Relaxed structures: F-43m GaSb(111)A on Pnma SrCaSn(001)

8 cells of GaSb(111)A on 3 of SrCaSn(001), with [10-1] along [100]; the film is strained by +3.1% and −2.6% in the plane and +0.0% along its normal. The learned potential PET-MAD placed the film on the substrate, for up to three pairs of terminations. DFT then relaxed up to 6 Å on each side of the interface, with the rest of the substrate held and the rest of the film rigid, and the same atoms of each slab alone.

The interface (30 Ca, 56 Ga, 56 Sb, 30 Sn and 30 Sr atoms), relaxed in r2SCAN+rVV10:
202
Lattice="0 8.4172 0 -15.4235 0 0 0 0 60.48" pbc="T T F"
Sr -11.567 3.979 6.688
Sr -6.426 3.979 6.688
Sr -1.285 3.979 6.688
Sn -14.137 2.07 7.418
Sn -8.996 2.07 7.418
Sn -3.855 2.07 7.418
Ca -14.144 7.352 7.519
Ca -9.003 7.352 7.519
Ca -3.862 7.352 7.519
Ca -11.568 1.185 8.984
Ca -6.427 1.185 8.984
Ca -1.286 1.185 8.984
Sn -11.572 6.388 9.253
Sn -6.43 6.388 9.253
Sn -1.289 6.388 9.253
Sr -14.138 4.063 10.071
Sr -8.997 4.063 10.071
Sr -3.856 4.063 10.071
Sr -14.137 8.272 11.324
Sr -8.996 8.272 11.324
Sr -3.855 8.272 11.324
Sn -11.568 2.221 12.051
Sn -6.426 2.221 12.051
Sn -1.285 2.221 12.051
Ca -11.568 5.463 12.424
Ca -6.426 5.463 12.424
Ca -1.285 5.463 12.424
Ca -14.138 2.954 13.784
Ca -8.997 2.954 13.784
Ca -3.856 2.954 13.784
Sn -14.138 6.196 14.157
Sn -8.997 6.196 14.157
Sn -3.856 6.196 14.157
Sr -11.568 0.182 14.856
Sr -6.426 0.182 14.856
Sr -1.285 0.182 14.856
Sr -11.568 4.39 16.156
Sr -6.426 4.39 16.156
Sr -1.285 4.39 16.156
Sn -14.138 1.988 16.855
Sn -8.997 1.988 16.855
Sn -3.856 1.988 16.855
Ca -14.138 7.162 17.228
Ca -8.997 7.162 17.228
Ca -3.856 7.162 17.228
Ca -11.568 1.255 18.588
Ca -6.426 1.255 18.588
Ca -1.285 1.255 18.588
Sn -11.568 6.43 18.961
Sn -6.426 6.43 18.961
Sn -1.285 6.43 18.961
Sr -14.138 4.027 19.659
Sr -8.997 4.027 19.659
Sr -3.856 4.027 19.659
Sr -14.138 8.235 20.959
Sr -8.997 8.235 20.959
Sr -3.856 8.235 20.959
Sn -11.568 2.221 21.658
Sn -6.426 2.221 21.658
Sn -1.285 2.221 21.658
Ca -11.568 5.463 22.031
Ca -6.426 5.463 22.031
Ca -1.285 5.463 22.031
Ca -14.138 2.954 23.391
Ca -8.997 2.954 23.391
Ca -3.856 2.954 23.391
Sn -14.138 6.196 23.764
Sn -8.997 6.196 23.764
Sn -3.856 6.196 23.764
Sr -1.159 0.112 24.532
Sr -11.63 0.214 24.462
Sr -6.477 0.203 24.468
Sr -11.599 4.253 25.551
Sr -6.45 4.283 25.759
Sr -1.172 4.367 25.752
Sn -9.006 1.959 26.326
Sn -14.177 1.897 26.409
Sn -3.811 2.028 26.446
Ca -9.05 7.222 26.653
Ca -3.975 7.349 26.95
Ca -13.787 7.152 27.204
Ca -1.238 1.091 28.258
Ca -11.613 1.664 28.267
Sn -6.59 6.24 28.423
Sn -1.156 6.368 28.377
Ca -7.098 0.896 28.682
Sb -11.973 4.754 28.725
Sr -8.867 4.074 28.988
Sn -10.856 7.272 29.028
Sr -3.755 4.785 29.345
Sb -4.192 1.621 29.374
Sr -14.802 3.888 29.552
Ga -0.5 1.636 31.138
Ga -0.787 6.24 31.148
Ga -7.919 6.356 31.067
Ga -8.405 1.889 31.206
Ga -11.991 8.068 31.326
Ga -11.95 4.082 31.443
Ga -4.293 8.186 31.487
Ga -4.298 3.406 31.981
Sb -13.298 1.835 32.17
Sb -5.518 5.893 32.24
Sb -13.532 6.096 32.231
Sb -1.671 3.851 32.311
Sb -9.393 4.173 32.28
Sb -9.483 8.169 32.35
Sb -5.985 1.552 32.532
Sb -1.824 8.228 32.462
Ga -13.314 1.818 34.888
Ga -13.348 6.017 34.915
Ga -5.581 6.018 34.933
Ga -9.461 3.933 34.954
Ga -1.737 3.931 34.978
Ga -9.448 8.116 34.982
Ga -5.604 1.796 35.11
Ga -1.745 8.111 35.071
Sb -10.789 1.81 35.856
Sb -3.078 1.81 35.856
Sb -14.645 3.914 35.856
Sb -6.934 3.914 35.856
Sb -10.789 6.018 35.856
Sb -3.078 6.018 35.856
Sb -14.645 8.123 35.856
Sb -6.934 8.123 35.856
Ga -10.752 1.808 38.504
Ga -3.04 1.808 38.504
Ga -14.608 3.913 38.504
Ga -6.896 3.913 38.504
Ga -10.752 6.017 38.504
Ga -3.04 6.017 38.504
Ga -14.608 8.121 38.504
Ga -6.896 8.121 38.504
Sb -8.219 1.81 39.385
Sb -0.507 1.81 39.385
Sb -12.075 3.914 39.385
Sb -4.363 3.914 39.385
Sb -8.219 6.018 39.385
Sb -0.507 6.018 39.385
Sb -12.075 8.123 39.385
Sb -4.363 8.123 39.385
Ga -8.181 1.808 42.033
Ga -0.47 1.808 42.033
Ga -12.037 3.913 42.033
Ga -4.326 3.913 42.033
Ga -8.181 6.017 42.033
Ga -0.47 6.017 42.033
Ga -12.037 8.121 42.033
Ga -4.326 8.121 42.033
Sb -13.36 1.81 42.914
Sb -5.648 1.81 42.914
Sb -9.504 3.914 42.914
Sb -1.792 3.914 42.914
Sb -13.36 6.018 42.914
Sb -5.648 6.018 42.914
Sb -9.504 8.123 42.914
Sb -1.792 8.123 42.914
Ga -13.323 1.808 45.562
Ga -5.611 1.808 45.562
Ga -9.467 3.913 45.562
Ga -1.755 3.913 45.562
Ga -13.323 6.017 45.562
Ga -5.611 6.017 45.562
Ga -9.467 8.121 45.562
Ga -1.755 8.121 45.562
Sb -10.789 1.81 46.442
Sb -3.078 1.81 46.442
Sb -14.645 3.914 46.442
Sb -6.934 3.914 46.442
Sb -10.789 6.018 46.442
Sb -3.078 6.018 46.442
Sb -14.645 8.123 46.442
Sb -6.934 8.123 46.442
Ga -10.802 1.812 49.099
Ga -3.108 1.811 49.084
Ga -14.674 3.925 49.102
Ga -6.964 3.905 49.102
Ga -10.82 6.019 49.084
Ga -3.09 6.021 49.099
Ga -14.676 8.114 49.102
Ga -6.962 8.133 49.102
Sb -8.29 1.811 49.967
Sb -0.575 1.812 49.984
Sb -12.148 3.906 49.992
Sb -4.437 3.926 49.988
Sb -8.287 6.021 49.984
Sb -0.578 6.019 49.967
Sb -12.148 8.135 49.988
Sb -4.436 8.115 49.992
Ga -4.155 0.192 52.593
Ga -8.298 1.813 52.611
Ga -1.24 1.808 52.558
Ga -4.155 3.436 52.588
Ga -11.867 4.401 52.593
Ga -8.952 6.016 52.558
Ga -0.587 6.021 52.611
Ga -11.867 7.645 52.588
Sb -5.836 1.818 53.794
Sb -9.605 3.839 53.809
Sb -1.893 3.989 53.803
Sb -13.548 6.027 53.794
Sb -1.893 8.048 53.809
Sb -9.605 8.197 53.803

The strained slab of F-43m GaSb(111)A alone (56 Ga and 56 Sb atoms), relaxed in r2SCAN+rVV10:
112
Lattice="0 8.4172 0 -15.4235 0 0 0 0 38.4" pbc="T T F"
Sb -5.563 1.808 6.968
Sb -13.274 6.017 6.97
Ga -4.493 0.041 8.857
Ga -7.69 1.809 8.862
Ga -4.493 3.577 8.857
Ga -12.204 4.25 8.858
Ga -15.403 6.018 8.863
Ga -12.205 7.786 8.858
Ga -0.432 1.809 9.514
Ga -8.143 6.018 9.514
Sb -9.499 3.798 9.644
Sb -1.788 4.029 9.644
Sb -1.788 8.006 9.644
Sb -9.499 8.238 9.644
Sb -13.223 1.81 9.667
Sb -5.51 6.018 9.667
Sb -5.581 1.81 10.471
Sb -13.293 6.018 10.472
Ga -13.305 1.81 12.427
Ga -9.494 3.882 12.412
Ga -1.783 3.946 12.412
Ga -5.593 6.019 12.427
Ga -1.783 8.091 12.412
Ga -9.494 8.155 12.412
Ga -5.602 1.81 12.969
Ga -13.314 6.019 12.969
Sb -10.802 1.81 13.429
Sb -3.09 1.81 13.429
Sb -14.658 3.914 13.429
Sb -6.946 3.914 13.429
Sb -10.802 6.019 13.429
Sb -3.09 6.019 13.429
Sb -14.658 8.123 13.429
Sb -6.946 8.123 13.429
Ga -10.765 1.809 16.077
Ga -3.053 1.809 16.077
Ga -14.621 3.913 16.077
Ga -6.909 3.913 16.077
Ga -10.765 6.018 16.077
Ga -3.053 6.018 16.077
Ga -14.621 8.122 16.077
Ga -6.909 8.122 16.077
Sb -8.232 1.81 16.958
Sb -0.52 1.81 16.958
Sb -12.087 3.914 16.958
Sb -4.376 3.914 16.958
Sb -8.232 6.019 16.958
Sb -0.52 6.019 16.958
Sb -12.087 8.123 16.958
Sb -4.376 8.123 16.958
Ga -8.194 1.809 19.606
Ga -0.482 1.809 19.606
Ga -12.05 3.913 19.606
Ga -4.338 3.913 19.606
Ga -8.194 6.018 19.606
Ga -0.482 6.018 19.606
Ga -12.05 8.122 19.606
Ga -4.338 8.122 19.606
Sb -13.373 1.81 20.486
Sb -5.661 1.81 20.486
Sb -9.517 3.914 20.486
Sb -1.805 3.914 20.486
Sb -13.373 6.019 20.486
Sb -5.661 6.019 20.486
Sb -9.517 8.123 20.486
Sb -1.805 8.123 20.486
Ga -13.335 1.809 23.134
Ga -5.624 1.809 23.134
Ga -9.479 3.913 23.134
Ga -1.768 3.913 23.134
Ga -13.335 6.018 23.134
Ga -5.624 6.018 23.134
Ga -9.479 8.122 23.134
Ga -1.768 8.122 23.134
Sb -10.802 1.81 24.015
Sb -3.09 1.81 24.015
Sb -14.658 3.914 24.015
Sb -6.946 3.914 24.015
Sb -10.802 6.019 24.015
Sb -3.09 6.019 24.015
Sb -14.658 8.123 24.015
Sb -6.946 8.123 24.015
Ga -10.815 1.813 26.672
Ga -3.121 1.811 26.656
Ga -14.687 3.926 26.674
Ga -6.977 3.906 26.675
Ga -10.833 6.02 26.656
Ga -3.103 6.022 26.672
Ga -14.688 8.115 26.675
Ga -6.975 8.134 26.674
Sb -8.302 1.811 27.54
Sb -0.591 6.02 27.54
Sb -0.587 1.812 27.556
Sb -12.161 3.907 27.565
Sb -4.449 3.927 27.561
Sb -8.299 6.021 27.556
Sb -12.161 8.135 27.561
Sb -4.449 8.115 27.565
Ga -1.253 1.808 30.131
Ga -8.964 6.017 30.131
Ga -4.168 0.193 30.166
Ga -8.311 1.813 30.184
Ga -4.168 3.437 30.16
Ga -11.88 4.401 30.166
Ga -0.599 6.022 30.184
Ga -11.88 7.646 30.16
Sb -5.849 1.819 31.367
Sb -9.618 3.84 31.381
Sb -1.906 3.99 31.376
Sb -13.56 6.028 31.367
Sb -1.906 8.048 31.381
Sb -9.618 8.198 31.376

The interface (30 Ca, 56 Ga, 56 Sb, 30 Sn and 30 Sr atoms), relaxed in r2SCAN+rVV10:
202
Lattice="0 8.4172 0 -15.4235 0 0 0 0 60.48" pbc="T T F"
Sr -11.567 3.979 6.522
Sr -6.426 3.979 6.522
Sr -1.285 3.979 6.522
Sn -14.137 2.07 7.252
Sn -8.996 2.07 7.252
Sn -3.855 2.07 7.252
Ca -14.144 7.352 7.352
Ca -9.003 7.352 7.352
Ca -3.862 7.352 7.352
Ca -11.568 1.185 8.817
Ca -6.427 1.185 8.817
Ca -1.286 1.185 8.817
Sn -11.572 6.388 9.087
Sn -6.43 6.388 9.087
Sn -1.289 6.388 9.087
Sr -14.138 4.063 9.905
Sr -8.997 4.063 9.905
Sr -3.856 4.063 9.905
Sr -14.137 8.272 11.158
Sr -8.996 8.272 11.158
Sr -3.855 8.272 11.158
Sn -11.568 2.221 11.885
Sn -6.426 2.221 11.885
Sn -1.285 2.221 11.885
Ca -11.568 5.463 12.258
Ca -6.426 5.463 12.258
Ca -1.285 5.463 12.258
Ca -14.138 2.954 13.618
Ca -8.997 2.954 13.618
Ca -3.856 2.954 13.618
Sn -14.138 6.196 13.991
Sn -8.997 6.196 13.991
Sn -3.856 6.196 13.991
Sr -11.568 0.182 14.689
Sr -6.426 0.182 14.689
Sr -1.285 0.182 14.689
Sr -11.568 4.39 15.989
Sr -6.426 4.39 15.989
Sr -1.285 4.39 15.989
Sn -14.138 1.988 16.688
Sn -8.997 1.988 16.688
Sn -3.856 1.988 16.688
Ca -14.138 7.162 17.061
Ca -8.997 7.162 17.061
Ca -3.856 7.162 17.061
Ca -11.568 1.255 18.421
Ca -6.426 1.255 18.421
Ca -1.285 1.255 18.421
Sn -11.568 6.43 18.794
Sn -6.426 6.43 18.794
Sn -1.285 6.43 18.794
Sr -14.138 4.027 19.493
Sr -8.997 4.027 19.493
Sr -3.856 4.027 19.493
Sr -14.138 8.235 20.793
Sr -8.997 8.235 20.793
Sr -3.856 8.235 20.793
Sn -11.568 2.221 21.492
Sn -6.426 2.221 21.492
Sn -1.285 2.221 21.492
Ca -11.568 5.463 21.864
Ca -6.426 5.463 21.864
Ca -1.285 5.463 21.864
Ca -14.138 2.954 23.225
Ca -8.997 2.954 23.225
Ca -3.856 2.954 23.225
Sn -14.138 6.196 23.597
Sn -8.997 6.196 23.597
Sn -3.856 6.196 23.597
Sr -11.562 0.198 24.346
Sr -6.438 0.165 24.347
Sr -1.287 0.128 24.407
Sr -6.493 4.235 25.505
Sr -1.202 4.31 25.498
Sr -11.583 4.388 25.546
Sn -9.037 2.061 26.344
Sn -3.751 1.958 26.387
Sn -14.123 2.123 26.399
Ca -8.99 7.322 26.515
Ca -3.918 7.285 26.649
Ca -14.13 7.368 26.6
Sn -1.299 6.363 27.9
Sn -6.476 6.267 27.98
Sn -11.56 6.561 27.995
Ca -11.59 1.259 28.151
Ca -1.015 1.175 28.474
Sr -3.867 4.309 28.674
Ca -7.037 0.989 28.789
Sr -9.109 4.522 28.814
Sr -14.107 4.621 29.177
Sb -4.038 1.046 29.443
Ga -2.545 7.19 30.13
Ga -10.527 7.253 30.461
Ga -6.615 5.633 30.62
Sb -0.073 7.197 31.221
Ga -14.519 1.188 31.263
Sb -8.003 7.769 31.308
Sb -11.812 1.064 31.436
Sb -7.572 3.101 31.363
Sb -0.617 3.323 31.42
Ga -10.241 3.207 31.517
Sb -11.861 5.235 31.522
Ga -3.242 2.596 31.58
Sb -4.095 5.405 31.597
Ga -3.931 1.536 33.796
Ga -7.916 7.7 33.942
Ga -0.141 7.693 33.907
Ga -7.813 3.446 34.037
Ga -0.215 3.428 34.085
Ga -11.674 5.49 34.141
Ga -11.732 1.291 34.165
Ga -4.04 5.697 34.206
Sb -5.354 7.876 34.833
Sb -1.504 1.312 34.936
Sb -9.188 1.364 34.941
Sb -13.094 3.422 34.931
Sb -9.139 5.568 34.92
Sb -1.469 5.609 34.923
Sb -13.076 7.589 34.934
Sb -5.304 3.503 34.954
Ga -9.23 1.37 37.572
Ga -1.518 1.37 37.572
Ga -13.085 3.474 37.572
Ga -5.374 3.474 37.572
Ga -9.23 5.578 37.572
Ga -1.518 5.578 37.572
Ga -13.085 7.683 37.572
Ga -5.374 7.683 37.572
Sb -14.408 1.371 38.452
Sb -6.696 1.371 38.452
Sb -10.552 3.475 38.452
Sb -2.841 3.475 38.452
Sb -14.408 5.58 38.452
Sb -6.696 5.58 38.452
Sb -10.552 7.684 38.452
Sb -2.841 7.684 38.452
Ga -14.371 1.37 41.1
Ga -6.659 1.37 41.1
Ga -10.515 3.474 41.1
Ga -2.803 3.474 41.1
Ga -14.371 5.578 41.1
Ga -6.659 5.578 41.1
Ga -10.515 7.683 41.1
Ga -2.803 7.683 41.1
Sb -11.838 1.371 41.981
Sb -4.126 1.371 41.981
Sb -7.982 3.475 41.981
Sb -0.27 3.475 41.981
Sb -11.838 5.58 41.981
Sb -4.126 5.58 41.981
Sb -7.982 7.684 41.981
Sb -0.27 7.684 41.981
Ga -11.8 1.37 44.629
Ga -4.088 1.37 44.629
Ga -7.944 3.474 44.629
Ga -0.233 3.474 44.629
Ga -11.8 5.578 44.629
Ga -4.088 5.578 44.629
Ga -7.944 7.683 44.629
Ga -0.233 7.683 44.629
Sb -9.267 1.371 45.509
Sb -1.555 1.371 45.509
Sb -13.123 3.475 45.509
Sb -5.411 3.475 45.509
Sb -9.267 5.58 45.509
Sb -1.555 5.58 45.509
Sb -13.123 7.684 45.509
Sb -5.411 7.684 45.509
Ga -9.23 1.37 48.158
Ga -1.518 1.37 48.158
Ga -13.085 3.474 48.158
Ga -5.374 3.474 48.158
Ga -9.23 5.578 48.158
Ga -1.518 5.578 48.158
Ga -13.085 7.683 48.158
Ga -5.374 7.683 48.158
Sb -6.715 1.37 48.815
Sb -14.427 5.578 48.815
Sb -14.416 1.37 49.096
Sb -10.561 3.476 49.105
Sb -2.849 3.473 49.103
Sb -6.704 5.579 49.096
Sb -10.561 7.681 49.103
Sb -2.849 7.685 49.105
Ga -6.766 1.372 51.327
Ga -14.478 5.58 51.327
Ga -14.294 1.375 51.825
Ga -10.676 3.347 51.829
Ga -2.964 3.599 51.828
Ga -6.583 5.584 51.825
Ga -2.965 7.555 51.829
Ga -10.676 7.808 51.828
Sb -4.308 1.37 52.53
Sb -8.031 3.44 52.544
Sb -12.02 5.578 52.53
Sb -0.32 7.649 52.544
Sb -0.321 3.518 52.551
Sb -8.032 7.727 52.551
Sb -11.924 1.369 52.998
Sb -4.212 5.578 52.998
Ga -6.756 1.375 53.93
Ga -14.468 5.584 53.93

The strained slab of F-43m GaSb(111)A alone (56 Ga and 56 Sb atoms), relaxed in r2SCAN+rVV10:
112
Lattice="0 8.4172 0 -15.4235 0 0 0 0 35.84" pbc="T T F"
Ga -14.517 1.33 6.628
Sb -4.274 1.329 6.628
Sb -7.734 3.07 6.64
Ga -2.595 3.304 6.625
Ga -10.308 3.563 6.625
Sb -0.021 3.8 6.639
Sb -11.988 5.538 6.628
Ga -6.805 5.539 6.628
Sb -0.021 7.277 6.64
Ga -10.308 7.512 6.625
Ga -2.595 7.771 6.625
Sb -7.734 8.008 6.639
Sb -11.774 1.329 6.712
Sb -4.061 5.538 6.712
Ga -4.024 1.331 9.317
Ga -7.887 3.418 9.319
Ga -0.175 3.453 9.319
Ga -11.736 5.54 9.317
Ga -0.175 7.627 9.319
Ga -7.887 7.662 9.319
Ga -11.752 1.331 9.405
Ga -4.041 5.54 9.405
Sb -1.494 1.331 10.224
Sb -5.366 3.419 10.25
Sb -13.078 3.452 10.25
Sb -9.206 5.54 10.224
Sb -13.078 7.628 10.25
Sb -5.366 7.661 10.25
Sb -9.217 1.332 10.26
Sb -1.505 5.54 10.26
Ga -9.25 1.331 12.89
Ga -1.538 1.331 12.89
Ga -13.106 3.435 12.89
Ga -5.394 3.435 12.89
Ga -9.25 5.54 12.89
Ga -1.538 5.54 12.89
Ga -13.106 7.644 12.89
Ga -5.394 7.644 12.89
Sb -14.428 1.332 13.771
Sb -6.717 1.332 13.771
Sb -10.573 3.437 13.771
Sb -2.861 3.437 13.771
Sb -14.428 5.541 13.771
Sb -6.717 5.541 13.771
Sb -10.573 7.645 13.771
Sb -2.861 7.645 13.771
Ga -14.391 1.331 16.419
Ga -6.679 1.331 16.419
Ga -10.535 3.435 16.419
Ga -2.824 3.435 16.419
Ga -14.391 5.54 16.419
Ga -6.679 5.54 16.419
Ga -10.535 7.644 16.419
Ga -2.824 7.644 16.419
Sb -11.858 1.332 17.299
Sb -4.146 1.332 17.299
Sb -8.002 3.437 17.299
Sb -0.29 3.437 17.299
Sb -11.858 5.541 17.299
Sb -4.146 5.541 17.299
Sb -8.002 7.645 17.299
Sb -0.29 7.645 17.299
Ga -11.82 1.331 19.948
Ga -4.109 1.331 19.948
Ga -7.965 3.435 19.948
Ga -0.253 3.435 19.948
Ga -11.82 5.54 19.948
Ga -4.109 5.54 19.948
Ga -7.965 7.644 19.948
Ga -0.253 7.644 19.948
Sb -9.287 1.332 20.828
Sb -1.576 1.332 20.828
Sb -13.143 3.437 20.828
Sb -5.431 3.437 20.828
Sb -9.287 5.541 20.828
Sb -1.576 5.541 20.828
Sb -13.143 7.645 20.828
Sb -5.431 7.645 20.828
Ga -9.25 1.331 23.476
Ga -1.538 1.331 23.476
Ga -13.106 3.435 23.476
Ga -5.394 3.435 23.476
Ga -9.25 5.54 23.476
Ga -1.538 5.54 23.476
Ga -13.106 7.644 23.476
Ga -5.394 7.644 23.476
Sb -6.736 1.331 24.134
Sb -14.447 5.54 24.134
Sb -14.436 1.331 24.415
Sb -10.581 3.438 24.423
Sb -2.87 3.434 24.421
Sb -6.724 5.54 24.415
Sb -10.581 7.643 24.421
Sb -2.869 7.646 24.423
Ga -6.786 1.333 26.645
Ga -14.498 5.542 26.645
Ga -14.315 1.337 27.144
Ga -10.697 3.308 27.148
Ga -2.985 3.56 27.147
Ga -6.603 5.545 27.144
Ga -2.985 7.516 27.148
Ga -10.697 7.769 27.147
Sb -4.329 1.331 27.848
Sb -12.04 5.54 27.848
Sb -8.052 3.401 27.862
Sb -0.341 3.479 27.87
Sb -0.34 7.61 27.862
Sb -8.053 7.688 27.87
Sb -11.944 1.33 28.317
Sb -4.232 5.539 28.317
Ga -6.777 1.337 29.249
Ga -14.488 5.545 29.249
